Relaxed structures: amorphous SiO2/HfO2 with an oxide layer of 75% Be and 25% Zr

Each slab has the added oxide between SiO2 below and HfO2 above. Learned potentials melted, quenched and relaxed it. DFT then relaxed only its middle, for up to 12 steps.

A slab (Be6Hf24O106Si24Zr2), relaxed in r2SCAN:
162
Lattice="10.5 0 0 0 10.5 0 0 0 28" pbc="T T F"
O 0.125 0.099 5.204
O 0.422 7.996 5.262
O 2.744 9.601 5.411
O 8.546 9.056 5.508
O 8.246 1.367 5.629
Si 1.164 9.407 5.67
O 7.656 3.997 5.813
O 8.871 6.288 5.771
Si 9.131 0.048 5.911
Si 9.46 7.758 5.992
O 6.388 6.367 6.348
O 4.395 0.877 6.361
O 4.925 8.612 6.426
Si 7.702 5.45 6.547
Si 7.792 2.586 6.618
Si 3.871 9.848 6.596
O 3.899 6.18 7.068
Si 5.206 7.167 7.109
O 3.931 3.467 7.172
O 6.352 2.299 7.272
O 1.158 9.436 7.282
Si 4.771 2.083 7.404
O 9.299 10.493 7.54
O 9.624 7.905 7.627
O 8.867 2.793 7.829
Si 3.706 4.853 8.004
Si 10.282 9.322 8.088
O 7.91 5.144 8.153
O 3.472 9.816 8.184
O 2.251 5.004 8.703
O 5.641 7.363 8.674
O 4.45 1.598 8.917
Si 8.786 3.986 8.94
O 10.275 4.475 9.231
O 4.822 4.936 9.186
Si 3.491 0.368 9.393
O 0.044 9.641 9.649
Si 1.213 4.732 9.869
Si 5.408 6.276 9.915
O 2.125 1.056 10.007
O 8.059 3.634 10.331
O 1.234 6.056 10.744
O 4.161 10.154 10.675
O 1.677 3.519 10.809
O 6.642 5.777 10.853
O 4.338 6.913 10.938
O 8.373 10.056 11
Si 9.891 9.503 11.132
Si 2.284 2.116 11.255
O 10.097 7.915 11.358
O 6.206 0.989 11.462
Si 7.603 4.651 11.521
O 3.878 2.139 11.609
Si 4.654 0.734 11.783
Si 0.93 7.174 11.822
Si 7.42 0.189 12.129
O 8.899 5.39 12.133
O 2.279 8.009 12.11
Si 3.634 7.076 12.387
O 10.43 10.134 12.518
O 1.64 1.728 12.68
O 7 3.755 12.735
O 8.102 1.311 13.108
O 3.089 5.739 13.066
O 6.848 9.462 13.052
O 4.403 0.003 13.209
O 0.497 6.389 13.236
O 4.671 7.77 13.43
Be 1.728 5.306 13.497
Si 9.319 6.176 13.497
O 8.603 7.571 13.644
Be 5.308 9.217 13.557
Si 7.203 2.534 13.785
O 1.317 4.019 14.041
Si 1.538 2.465 14.137
Be 7.898 8.79 14.05
O 5.744 2.062 14.273
Zr 10.299 10.394 14.504
O 0.213 1.805 14.816
O 9.152 5.331 14.817
Be 5.106 7.593 15.006
O 2.799 2.092 15.147
Zr 4.646 0.707 15.22
O 7.99 2.895 15.158
O 5.316 9.233 15.186
O 8.461 9.674 15.191
O 1.364 9.551 15.261
Be 8.926 4.061 15.509
O 5.688 6.249 15.495
Be 5.109 4.976 16.031
O 6.139 0.887 16.76
O 3.783 4.64 16.818
O 6.229 4.225 16.907
O 3.563 0.558 16.987
O 0.967 7.549 17.04
O 3.489 7.716 17.048
O 8.72 7.693 17.021
O 1.167 4.211 17.077
O 8.81 4.201 17.058
O 1.038 0.735 17.182
O 8.714 0.841 17.173
O 6.323 7.895 17.213
Hf 2.019 9.338 17.192
Hf 7.569 9.511 17.187
Hf 2.104 2.398 17.262
Hf 7.462 2.492 17.33
Hf 7.322 6.14 17.263
Hf 2.178 5.984 17.466
Hf 4.835 0.735 18.585
Hf 10.089 0.72 18.627
Hf 10.121 4.217 18.617
Hf 4.847 4.262 18.59
Hf 10.025 7.657 18.555
Hf 4.819 7.88 18.575
O 5.904 6.008 18.73
O 0.648 9.395 18.73
O 5.993 9.664 18.743
O 0.683 2.489 18.838
O 5.956 2.499 18.767
O 3.394 2.569 18.844
O 0.694 5.94 18.91
O 8.635 2.562 19.045
O 8.601 5.978 18.98
O 3.413 9.503 19.009
O 8.649 9.463 18.962
O 3.392 5.945 19.061
O 4.52 0.749 20.681
O 9.772 0.75 20.693
O 4.52 4.256 20.686
O 9.771 4.253 20.694
O 4.519 7.749 20.683
O 9.772 7.747 20.693
O 1.993 0.749 20.879
O 7.245 0.75 20.883
O 1.99 4.253 20.873
O 7.245 4.251 20.883
O 1.99 7.746 20.879
O 7.244 7.751 20.885
Hf 3.109 2.502 21.161
Hf 8.362 2.5 21.174
Hf 3.11 6 21.166
Hf 8.362 6.002 21.177
Hf 3.108 9.498 21.163
Hf 8.36 9.501 21.175
Hf 0.527 0.748 22.274
Hf 5.77 0.749 22.267
Hf 0.528 4.249 22.275
Hf 5.774 4.25 22.271
Hf 0.525 7.747 22.277
Hf 5.769 7.75 22.271
O 4.477 2.501 22.635
O 9.732 2.5 22.648
O 4.476 6.009 22.644
O 4.477 9.501 22.636
O 9.733 9.502 22.646
O 1.675 2.502 22.69
O 6.918 2.5 22.695
O 1.674 5.995 22.697
O 6.918 5.998 22.699
O 9.729 6.006 22.654
O 1.675 9.497 22.696
O 6.919 9.501 22.699

A slab (Be6Hf24O106Si24Zr2), relaxed in r2SCAN:
162
Lattice="10.5 0 0 0 10.5 0 0 0 28" pbc="T T F"
O 7.008 1.477 5.298
O 7.602 4.289 5.331
O 7.91 9.407 5.383
O 3.692 1.853 5.498
O 3.615 4.779 5.598
O 8.846 6.849 5.556
O 2.352 7.379 5.674
O 5.194 10.15 5.702
O 0.074 8.82 5.906
Si 6.789 10.482 5.942
O 2.514 9.981 6
Si 7.038 2.917 6.068
Si 9.007 8.393 6.109
Si 7.943 5.652 6.203
Si 3.836 0.393 6.252
Si 3.943 3.288 6.253
Si 2.973 6.073 6.421
Si 1.629 8.667 6.394
O 6.534 6.389 6.515
O 5.534 3.272 6.608
O 8.116 2.613 7.234
O 1.665 5.462 7.172
O 4.109 6.675 7.427
O 2.869 3.189 7.482
O 8.678 5.124 7.567
O 6.96 10.434 7.563
O 8.649 8.45 7.707
O 0.127 3.354 7.786
Si 5.672 6.67 7.847
O 3.984 0.674 7.857
Si 1.584 4.051 7.95
O 1.655 8.47 8.02
Si 9.042 3.619 8.082
O 6.181 8.06 8.542
Si 7.398 9.168 8.483
O 5.913 5.393 8.815
O 1.995 0.051 9.431
Si 3.576 0.321 9.36
Si 1.317 9.091 9.463
O 8.644 3.402 9.61
O 1.876 4.356 9.561
O 7.634 9.728 9.949
O 10.355 9.277 9.985
O 4.291 9.476 9.967
O 3.804 1.634 10.281
Si 5.734 5.665 10.449
O 2.154 8.02 10.5
O 4.531 6.803 10.577
O 9.925 1.427 10.841
Be 9.803 10.432 10.803
Si 3.828 8.226 10.925
Si 9.334 2.899 11.003
Si 1.481 4.325 11.116
O 5.448 4.262 11.165
O 7.02 6.331 11.237
O 10.432 4.065 11.29
Si 7.293 9.924 11.523
Be 1.414 7.269 11.736
O 6.654 0.84 11.768
Si 3.167 1.696 11.773
O 2.186 3.066 11.97
O 1.828 5.707 11.987
O 6.464 8.69 12.147
O 8.889 9.768 12.055
Zr 6.326 2.796 12.249
O 8.266 3.092 12.18
O 2.448 0.383 12.283
O 3.734 8.537 12.466
Si 6.954 7.197 12.627
O 0.376 7.938 12.555
O 4.379 2.114 12.728
Si 9.565 8.631 13.105
Be 3.194 9.81 13.2
O 8.413 7.493 13.303
Be 1.931 5.54 13.608
Be 2.169 3.223 13.707
O 5.986 6.457 13.694
O 3.473 4.029 14.096
O 1.002 4.309 14.096
O 4.476 0.206 14.228
O 6.087 3.165 14.193
O 2.192 9.364 14.405
O 9.833 9.582 14.417
O 2.762 6.473 14.476
O 2.249 1.911 14.599
Hf 4.413 2.273 14.836
Zr 4.682 5.427 14.839
O 6.991 9.944 14.953
Hf 0.999 0.331 15.092
Si 5.451 10.133 15.357
O 10.29 2.252 15.504
Si 0.442 3.787 15.518
Hf 2.815 8.01 15.815
O 4.783 8.835 16.019
O 9.623 4.554 16.104
Hf 8.432 9.488 16.253
O 4.934 3.9 16.375
O 4.346 6.551 16.4
O 8.878 7.613 16.399
O 5.29 0.887 16.487
O 1.505 3.839 16.715
O 2.133 10.254 16.7
O 1.035 7.852 16.845
O 10.206 10.378 16.759
Hf 9.15 2.527 17.253
Be 0.771 9.405 17.348
O 7.944 1.002 17.359
Hf 8.801 5.94 17.351
O 6.816 6.208 17.454
O 6.92 9.154 17.693
O 7.814 3.896 17.77
Hf 5.333 7.678 17.809
O 3.243 8.152 17.948
Hf 5.846 4.333 18.076
Hf 6.23 0.614 18.312
O 2.688 1.939 18.438
Hf 2.803 10.477 18.575
Hf 1.722 3.632 18.666
O 2.288 5.51 18.66
Hf 1.581 7.269 18.744
O 10.359 2.635 18.79
O 10.136 6.127 18.83
O 5.498 2.411 18.875
O 1.067 9.428 18.933
O 4.771 9.742 18.9
O 4.946 5.909 18.966
O 3.382 0.631 20.549
O 8.632 0.614 20.548
O 3.383 4.125 20.542
O 8.632 4.115 20.543
O 3.382 7.633 20.545
O 8.632 7.618 20.546
O 0.661 0.624 20.744
O 5.911 0.622 20.741
O 0.661 4.122 20.744
O 5.911 4.122 20.738
O 0.659 7.627 20.745
O 5.911 7.625 20.74
Hf 4.796 2.373 21.027
Hf 10.047 2.372 21.03
Hf 4.799 5.874 21.024
Hf 10.049 5.871 21.029
Hf 4.795 9.374 21.031
Hf 10.045 9.374 21.033
Hf 2.132 0.627 22.136
Hf 7.381 0.617 22.133
Hf 2.137 4.125 22.13
Hf 7.384 4.117 22.128
Hf 2.134 7.628 22.132
Hf 7.382 7.618 22.131
O 3.43 2.38 22.504
O 8.676 2.366 22.501
O 3.432 5.877 22.496
O 8.681 5.862 22.501
O 3.427 9.379 22.506
O 8.676 9.363 22.507
O 0.986 2.377 22.56
O 6.235 2.37 22.555
O 0.992 5.876 22.555
O 6.239 5.871 22.552
O 0.984 9.379 22.561
O 6.234 9.37 22.559

A slab (Be6Hf24O106Si24Zr2), relaxed in r2SCAN:
162
Lattice="10.5 0 0 0 10.5 0 0 0 28" pbc="T T F"
O 0.666 5.363 5.312
O 9.705 2.914 5.394
O 2.442 7.147 5.682
O 10.183 0.298 5.821
O 4.953 0.424 5.753
O 7.594 1.298 5.832
O 0.193 8.203 5.918
O 2.316 9.972 5.919
Si 10.303 4.247 6.128
Si 0.956 6.766 6.136
Si 9.18 1.547 6.171
O 4.221 5.457 6.16
O 5.508 2.968 6.288
Si 6.073 1.426 6.435
O 6.653 5.391 6.426
O 4.506 8.368 6.381
Si 0.749 9.684 6.384
Si 3.874 9.891 6.455
O 9.153 5.271 6.586
Si 3.725 6.947 6.618
Si 5.353 4.503 6.805
O 0.578 3.699 7.449
Si 7.882 5.614 7.431
O 0.909 6.389 7.735
O 9.308 1.839 7.769
O 6.154 0.969 8
O 0.769 9.697 8.018
O 3.804 10.355 8.02
O 7.91 7.113 8.082
O 3.369 6.848 8.214
O 5.13 4.514 8.426
Si 10.492 2.656 8.544
O 7.689 4.542 8.652
O 1.204 1.643 8.922
Si 2.011 6.292 8.92
Si 4.909 0.551 8.969
Si 0.761 0.147 9.348
Si 6.326 4.389 9.545
O 2.347 4.859 9.644
Si 8.575 7.365 9.627
O 9.93 8.239 9.625
O 5.392 9.611 9.632
O 10.059 3.562 9.775
O 4.558 1.551 10.155
O 6.646 2.984 10.27
O 1.587 7.141 10.251
O 1.707 9.712 10.264
O 9.941 0.341 10.399
O 9.067 5.993 10.437
O 7.545 8.307 10.457
Si 0.721 8.437 10.607
O 5.947 5.446 10.679
Si 6.426 9.41 10.82
Si 9.786 4.613 10.975
O 6.833 0.481 11.132
Si 5.909 1.825 11.075
Si 2.371 4.753 11.28
O 0.788 4.867 11.708
Be 4.956 5.445 11.747
O 3.346 6.085 11.81
O 3.195 3.597 12.011
Si 9.848 10.43 12.015
O 9.001 3.765 12.073
O 5.675 8.81 12.126
O 0.145 8.956 12.066
O 5.465 2.233 12.553
O 10.461 1.259 12.804
Be 9.853 2.78 12.808
O 8.519 10.13 12.905
Be 4.398 3.413 13.153
O 4.93 5.087 13.301
Si 3.651 6.121 13.473
Si 5.068 8.915 13.588
O 4.297 10.359 13.834
Be 5.226 1.431 13.91
O 10.363 6.624 13.91
O 4.119 7.624 13.879
O 10.409 3.215 14.195
O 2.417 5.628 14.306
Be 0.201 1.65 14.435
O 1.643 8.743 14.464
O 4.47 2.673 14.606
O 6.237 8.822 14.714
Hf 0.54 4.968 14.801
Si 0.289 7.908 14.753
Hf 7.961 10.204 14.829
O 6.479 1.133 14.958
O 1.667 1.564 15.118
O 9.464 8.741 15.19
Zr 2.63 10.372 15.186
O 9.345 1.154 15.288
Hf 5.562 2.404 16.333
O 0.548 7.216 16.305
O 1.611 4.42 16.431
O 9.657 4.654 16.388
O 3.874 1.172 16.58
O 3.924 9.293 16.568
Hf 9.126 2.605 16.718
O 7.596 9.346 16.739
Zr 5.841 8.224 16.796
O 1.244 9.878 16.792
O 7.245 3.498 16.863
Hf 2.406 2.596 16.988
O 7.291 6.777 17.042
O 4.201 3.734 17.076
O 4.234 6.794 17.073
Hf 2.387 7.904 17.187
Hf 9.081 7.982 17.174
O 0.453 2.189 17.392
O 8.766 1.181 18.13
Hf 0.476 5.006 18.107
O 5.944 1.272 18.162
Hf 7.711 5.112 18.16
Hf 4.14 0.059 18.34
Hf 3.905 5.239 18.341
Hf 0.436 0.368 18.385
O 2.054 6.32 18.359
O 9.426 6.349 18.377
O 2.373 1.082 18.554
O 5.556 9.019 18.612
O 9.681 9.152 18.607
O 2.268 3.835 18.737
O 9.271 3.802 18.703
Be 7.396 1.298 18.837
O 5.842 4.868 18.817
O 2.554 9.003 18.767
O 0.558 2.146 20.322
O 4.061 2.143 20.317
O 7.56 2.147 20.316
O 0.567 7.396 20.303
O 4.061 7.395 20.314
O 7.561 7.397 20.307
O 0.567 4.671 20.506
O 4.064 4.671 20.507
O 7.564 4.674 20.505
O 0.565 9.926 20.5
O 4.066 9.922 20.513
O 7.563 9.925 20.508
Hf 2.315 3.555 20.8
Hf 5.814 3.557 20.796
Hf 9.313 3.559 20.801
Hf 2.313 8.808 20.792
Hf 5.814 8.809 20.798
Hf 9.314 8.812 20.786
Hf 0.563 0.891 21.902
Hf 4.065 0.894 21.902
Hf 7.564 0.896 21.9
Hf 0.567 6.148 21.89
Hf 4.065 6.142 21.897
Hf 7.565 6.147 21.892
O 2.313 2.188 22.276
O 5.812 2.188 22.271
O 9.307 2.192 22.278
O 2.316 4.997 22.322
O 5.815 4.996 22.32
O 9.316 5.002 22.32
O 2.308 7.44 22.267
O 5.817 7.437 22.27
O 9.315 7.442 22.257
O 2.31 10.245 22.321
O 5.817 10.246 22.328
O 9.316 10.247 22.318

A slab (Be6Hf24O106Si24Zr2), relaxed in r2SCAN:
162
Lattice="10.5 0 0 0 10.5 0 0 0 28" pbc="T T F"
O 9.567 7.525 5.045
O 6.724 8.22 5.024
O 1.742 6.793 5.501
O 4.538 7.1 5.545
Si 8.147 7.855 5.813
Si 0.199 6.823 6.023
Si 5.357 8.448 5.962
O 7.968 3.675 6.194
O 10.166 5.298 6.273
Si 3.17 6.574 6.273
O 4.016 9.436 6.304
O 6.979 1.038 6.486
O 5.403 3.307 6.474
O 3.407 5.007 6.525
O 8.493 9.266 6.595
O 7.877 6.436 6.658
Si 6.842 2.643 6.822
Si 8.683 5.002 6.879
O 6.141 8.973 7.319
Si 7.304 10.127 7.307
Si 4.506 4.257 7.44
O 0.11 7.643 7.425
O 3.148 7.397 7.678
Si 3.329 9.028 7.752
O 1.824 9.548 8.002
O 6.963 2.756 8.431
O 5.345 5.358 8.354
O 3.683 3.305 8.451
O 8.854 4.557 8.452
Si 0.592 8.653 8.589
O 7.638 0.006 8.833
O 9.391 1.949 9.079
O 4.172 9.455 9.068
O 10.077 9.801 9.072
Si 8.324 3.204 9.207
Si 9.036 0.422 9.514
Si 5.258 5.728 9.925
O 0.948 7.862 9.94
Si 3.806 3.1 10.136
O 4.321 7.011 10.188
O 6.766 6.127 10.389
O 8.87 7.838 10.352
Si 4.655 8.591 10.35
O 4.61 4.431 10.648
O 6.276 8.664 10.604
O 7.858 3.452 10.729
O 4.635 1.817 10.782
O 2.339 3.027 10.883
Si 7.392 7.522 10.929
O 8.905 0.462 11.107
Si 10.334 7.934 11.119
O 3.795 9.181 11.556
O 0.037 6.61 11.962
O 0.029 9.252 12.049
O 0.631 1.415 12.226
Si 1.408 2.848 12.217
Si 9.969 0.265 12.316
Si 5.241 1.385 12.267
Si 7.497 3.444 12.298
O 6.481 0.373 12.448
O 0.407 4.115 12.398
O 7.688 7.54 12.54
O 5.916 2.868 12.755
O 7.142 4.928 12.853
O 8.563 2.661 13.129
Si 0.254 5.561 13.145
Si 3.903 9.475 13.145
O 4.074 0.645 13.18
Be 7.888 6.191 13.487
O 2.344 2.954 13.579
O 4.585 5.372 13.639
Zr 7.16 9.356 13.643
O 9.082 0.231 13.689
Be 5.791 4.34 13.652
O 5.253 8.71 13.673
O 1.673 5.914 13.905
O 2.633 8.847 13.905
O 9.421 5.725 14.086
Be 8.593 1.653 14.232
Be 3.121 5.2 14.185
O 7.316 6.877 14.89
Si 1.991 2.499 15.126
O 6.283 4.319 15.201
Hf 5.375 6.371 15.302
O 1.187 1.132 15.389
Be 8.888 6.693 15.418
Hf 2.276 7.515 15.361
O 9.844 7.945 15.491
O 7.138 9.828 15.479
O 8.352 2.127 15.688
O 0.77 3.505 15.667
O 3.311 5.617 15.683
O 3.326 2.805 15.97
O 4.163 7.949 15.993
Hf 7.552 3.693 16.612
O 1.949 9.117 16.723
O 8.819 5.647 16.83
Hf 10.364 1.618 16.898
O 1.057 6.687 16.905
Hf 0.21 4.724 17.102
Hf 10.445 8.751 17.135
O 5.27 0.32 17.202
O 5.403 5.651 17.216
O 9.343 10.458 17.234
Zr 3.899 4.061 17.436
Hf 3.866 9.364 17.544
Hf 7.25 9.812 17.453
O 9.421 3.279 17.674
O 6.077 3.053 17.803
O 2.023 4.619 17.909
O 8.411 8.199 17.878
O 5.783 8.468 18.025
O 1.154 1.394 18.31
Hf 5.325 1.47 18.841
O 3.602 2.612 18.846
O 3.439 7.832 18.777
Hf 1.901 6.521 18.859
Hf 8.92 6.616 18.885
Hf 5.328 6.738 18.891
O 0.247 7.905 18.969
O 7.019 0.316 19.224
Be 2.411 1.532 19.208
O 0.038 5.38 19.214
O 3.6 0.158 19.255
O 3.796 5.423 19.327
O 7.148 5.779 19.312
O 1.914 1.395 20.962
O 5.425 1.397 20.959
O 8.919 1.402 20.959
O 1.922 6.645 20.954
O 5.417 6.647 20.956
O 8.918 6.65 20.954
O 1.919 4.115 21.15
O 5.418 4.118 21.146
O 8.918 4.122 21.154
O 1.917 9.368 21.151
O 5.418 9.369 21.156
O 8.917 9.373 21.15
Hf 0.17 5.234 21.437
Hf 3.668 5.234 21.437
Hf 7.167 5.236 21.436
Hf 0.167 10.488 21.443
Hf 3.667 10.482 21.442
Hf 7.168 10.488 21.444
Hf 1.917 2.648 22.545
Hf 8.918 2.65 22.545
Hf 5.419 2.65 22.541
Hf 1.917 7.895 22.54
Hf 5.417 7.897 22.543
Hf 8.917 7.9 22.538
O 0.165 1.354 22.92
O 3.67 1.353 22.911
O 7.172 1.355 22.919
O 0.17 6.603 22.908
O 3.668 6.601 22.912
O 7.167 6.604 22.911
O 0.169 3.797 22.968
O 3.669 3.795 22.967
O 7.166 3.798 22.966
O 0.166 9.045 22.967
O 3.664 9.043 22.97
O 7.168 9.046 22.969

A slab (Be6Hf24O106Si24Zr2), relaxed in r2SCAN:
162
Lattice="10.5 0 0 0 10.5 0 0 0 28" pbc="T T F"
O 8.241 4.316 5.172
O 5.349 4.508 5.305
O 0.232 5.026 5.292
O 10.277 2.437 5.694
O 2.716 5.594 5.705
O 0.695 7.567 5.762
Si 9.689 3.949 5.878
O 0.072 10.287 5.94
Si 6.854 4.629 5.987
O 8.18 1.117 6.134
Si 1.188 6.043 6.109
O 2.595 9.152 6.121
Si 3.985 4.705 6.23
O 5.634 1.477 6.354
Si 0.996 9.025 6.428
Si 9.772 1.103 6.492
O 3.477 3.138 6.469
O 6.851 6.189 6.497
O 5.046 8.304 6.933
Si 7.044 1.832 7.049
O 6.988 3.467 7.138
Si 4.295 1.884 7.166
Si 3.743 9.258 7.27
Si 5.669 6.847 7.436
O 3.729 0.395 7.483
O 9.613 4.097 7.505
O 4.532 5.652 7.481
O 0.929 5.877 7.72
O 0.747 9.041 8.039
O 9.845 1.242 8.143
O 7.288 1.22 8.545
Si 10.188 5.199 8.543
O 4.702 2.615 8.551
O 3.22 8.6 8.663
O 8.946 6.193 8.828
O 6.398 7.083 8.861
Si 8.701 0.909 9.254
Si 1.762 8.925 9.328
O 2.699 3.808 9.513
O 8.95 9.874 9.742
Si 7.649 6.549 9.76
Si 4.158 3.224 9.903
O 0.241 4.686 9.961
O 1.591 10.283 10.225
O 5.024 4.427 10.43
O 0.916 2.252 10.475
Si 1.437 3.767 10.5
O 1.602 7.778 10.469
O 8.654 1.807 10.602
O 7.413 5.233 10.671
O 7.779 7.789 10.792
O 4.147 2.002 10.992
Si 8.664 9.059 11.136
Si 1.117 0.904 11.283
Si 6.087 4.889 11.555
O 9.997 8.43 11.787
O 1.994 4.081 11.978
Si 0.965 7.833 11.963
Si 8.764 1.159 12.094
O 5.557 6.317 12.118
O 7.976 10.196 12.11
O 10.321 0.641 12.193
Si 3.872 1.304 12.396
O 2.229 1.044 12.476
O 1.036 6.355 12.572
O 4.158 10.197 12.555
O 6.218 3.815 12.713
O 8.332 2.156 13.234
Si 2.002 5.185 13.166
O 1.644 8.769 13.172
Be 2.663 9.995 13.361
O 3.472 5.686 13.551
Si 4.878 6.512 13.582
Be 5.092 9.423 13.556
O 4.426 2.069 13.702
Be 5.709 2.976 13.842
O 4.614 8.05 13.872
O 8.375 8.278 14.27
O 1.37 4.501 14.471
O 5.95 5.902 14.644
Be 0.954 8.377 14.596
O 5.865 10.312 14.557
O 2.801 0.152 14.787
O 8.849 4.819 14.849
Hf 7.73 6.655 15.105
Hf 8.472 2.772 15.177
O 0.419 7.07 15.205
O 9.267 0.876 15.348
O 6.326 2.618 15.265
Hf 7.733 9.864 15.389
Hf 4.451 0.858 15.701
O 0.765 9.396 15.707
Hf 0.14 5.145 15.833
Zr 1.052 0.903 15.964
O 6.688 8.108 16.091
O 10.286 3.045 16.295
O 2.924 1.984 16.512
Be 6.329 3.143 16.797
O 8.913 6.523 16.847
O 8.966 9.348 16.963
O 4.113 9.761 17.03
O 6.791 0.189 17.133
Hf 10.47 8.027 17.113
O 7.856 3.117 17.16
O 3.873 6.404 17.157
O 4.979 3.526 17.402
Zr 5.251 7.926 17.446
O 0.931 5.97 17.54
O 1.226 0.415 17.791
Be 4.859 5.061 17.81
O 6.198 5.913 17.924
Hf 3.067 2.91 18.401
Hf 9.622 2.983 18.356
O 1.141 3.232 18.428
O 1.514 8.321 18.361
Hf 2.523 6.521 18.626
Hf 2.795 9.932 18.613
Hf 7.955 9.959 18.572
Hf 7.934 6.483 18.694
O 6.717 8.294 18.794
O 3.761 1.173 19.122
O 9.128 1.153 19.06
O 3.71 4.798 19.078
O 9.098 4.78 19.104
O 9.269 8.104 19.075
O 3.889 8.165 19.129
O 7.916 2.945 20.762
O 2.666 2.952 20.761
O 2.665 6.447 20.761
O 7.915 6.449 20.761
O 2.664 9.945 20.76
O 7.914 9.948 20.762
O 5.194 2.947 20.959
O 10.446 2.946 20.957
O 5.194 6.448 20.956
O 10.444 6.443 20.958
O 5.195 9.948 20.958
O 10.442 9.945 20.958
Hf 4.082 1.196 21.242
Hf 9.331 1.197 21.244
Hf 4.08 4.698 21.244
Hf 9.331 4.694 21.245
Hf 4.08 8.198 21.243
Hf 9.329 8.194 21.244
Hf 1.418 2.946 22.348
Hf 6.668 2.946 22.348
Hf 1.418 6.444 22.348
Hf 6.666 6.447 22.347
Hf 1.417 9.945 22.345
Hf 6.668 9.947 22.349
O 2.714 1.198 22.713
O 7.965 1.2 22.719
O 2.714 4.7 22.72
O 7.962 4.697 22.716
O 2.715 8.196 22.718
O 7.965 8.197 22.72
O 0.273 1.196 22.771
O 5.522 1.196 22.773
O 0.271 4.695 22.774
O 5.521 4.698 22.771
O 0.273 8.195 22.768
O 5.523 8.199 22.77

A slab (Be6Hf24O106Si24Zr2), relaxed in r2SCAN:
162
Lattice="10.5 0 0 0 10.5 0 0 0 28" pbc="T T F"
O 6.974 1.133 5.153
O 4.211 0.313 5.334
O 9.504 0.503 5.343
O 8.792 3.213 5.343
O 1.548 0.157 5.377
Si 8.408 1.641 5.742
O 10.424 8.464 5.871
Si 5.689 0.572 6.004
Si 2.854 0.858 6.049
O 9.564 5.928 5.991
Si 0.152 10.073 6.036
O 3.076 2.492 6.124
Si 8.686 4.574 6.288
O 7.142 5.053 6.27
O 6.045 9.573 6.498
Si 9.586 7.378 6.768
O 4.683 4.481 6.886
O 8.088 7.968 6.867
O 5.433 1.809 7.04
Si 4.251 2.934 7.186
Si 5.97 5.375 7.333
O 8.391 1.663 7.376
O 5.741 6.997 7.412
Si 6.633 8.383 7.411
O 2.651 0.529 7.659
O 0.504 2.255 7.714
O 0.215 10.229 7.672
O 9.149 4.119 7.782
Si 9.465 2.589 8.178
Si 1.196 0.878 8.293
O 10.138 7.206 8.301
O 3.826 2.789 8.725
O 6.43 4.784 8.769
O 6.766 9.087 8.853
O 5.147 0.571 9.498
O 1.308 0.658 9.847
O 9.334 2.288 9.767
Si 10.188 7.262 9.898
Si 4.555 2.007 9.969
Si 6.305 10.083 10.076
Si 5.984 4.491 10.284
O 7.629 0.454 10.383
O 0.463 5.892 10.434
O 0.444 8.602 10.419
O 5.856 2.894 10.474
O 8.661 7.231 10.522
O 4.525 5.101 10.601
Si 0.789 10.097 10.93
Si 8.829 1.297 10.968
O 3.485 1.845 11.133
O 2.899 7.683 11.216
O 7.125 5.147 11.262
O 9.966 0.263 11.516
O 5.793 9.508 11.488
Si 8.125 6.324 11.757
Si 0.258 5.194 11.904
Zr 3.368 6.01 11.886
Be 3.262 0.709 12.029
O 2.074 10.095 11.98
O 0.057 3.612 12.064
O 8.495 2.117 12.328
Be 2.793 8.739 12.267
O 9.457 5.866 12.522
O 4.952 6.914 12.735
O 1.518 5.617 12.811
Be 5.659 9.989 12.925
O 7.426 6.98 13.069
O 4.304 0.43 13.206
Si 9.612 2.897 13.225
Si 6.104 6.387 13.723
O 3.132 8.511 13.767
Be 4.097 7.36 14.134
O 0.104 2.081 14.19
O 8.762 3.917 14.166
O 6.465 9.64 14.174
O 5.917 4.872 14.272
O 3.416 5.941 14.286
O 3.646 2.758 14.394
Be 1.765 5.768 14.457
Si 3.904 1.173 14.611
O 10.465 9.503 14.871
O 5.63 7.351 15.007
O 2.446 0.61 15.197
O 1.728 4.338 15.193
Hf 1.785 9.05 15.18
O 1.272 7.009 15.321
Si 6.646 8.663 15.396
Zr 7.369 3.999 15.533
Hf 3.86 4.411 15.571
O 5.017 0.98 15.736
Hf 1.27 2.521 15.723
O 8.152 8.055 15.702
Be 9.555 8.726 15.747
O 7.899 2.36 16.485
O 5.55 3.72 16.773
O 7.319 5.517 16.784
O 6.196 9.034 16.894
O 2.578 8.55 16.973
O 3.092 2.89 17.096
O 0.006 3.014 17.099
O 3.099 5.571 17.086
O 10.157 8.322 17.203
O 10.108 5.746 17.344
Hf 1.425 6.77 17.394
Hf 4.869 1.818 17.523
Hf 8.524 6.888 17.65
Si 8.152 1.705 17.924
O 9.181 0.499 18.004
O 6.706 1.028 18.3
O 4.405 0.197 18.549
O 1.411 0.105 18.621
Hf 10.293 4.144 18.738
Hf 3.074 4.295 18.799
Hf 6.391 4.591 18.792
Hf 2.955 9.37 18.797
Hf 6.252 9.515 18.785
Hf 10.271 9.597 18.812
O 1.413 5.446 18.973
O 8.382 2.888 19.063
O 4.799 5.512 19.069
O 8.154 8.433 19.068
O 4.851 2.971 19.247
O 8.155 5.617 19.152
O 1.299 8.051 19.227
O 1.372 3.014 19.346
O 4.767 8.296 19.284
O 3.039 4.111 20.903
O 6.551 4.108 20.906
O 10.047 4.11 20.906
O 3.043 9.358 20.898
O 6.551 9.358 20.9
O 10.046 9.359 20.899
O 3.042 1.581 21.098
O 6.547 1.581 21.095
O 10.044 1.582 21.101
O 3.045 6.83 21.099
O 6.543 6.829 21.095
O 10.043 6.829 21.099
Hf 1.293 2.697 21.39
Hf 4.794 2.695 21.382
Hf 8.296 2.699 21.388
Hf 1.293 7.944 21.381
Hf 4.795 7.945 21.383
Hf 8.294 7.947 21.381
Hf 3.043 0.106 22.485
Hf 6.546 0.11 22.485
Hf 10.044 0.107 22.486
Hf 3.042 5.359 22.49
Hf 6.544 5.361 22.489
Hf 10.043 5.359 22.492
O 1.293 1.252 22.916
O 4.795 1.254 22.908
O 8.293 1.256 22.915
O 1.296 4.063 22.866
O 4.791 4.064 22.854
O 8.299 4.064 22.864
O 1.292 6.506 22.913
O 4.795 6.506 22.916
O 8.29 6.508 22.913
O 1.296 9.31 22.855
O 4.795 9.313 22.854
O 8.297 9.313 22.856
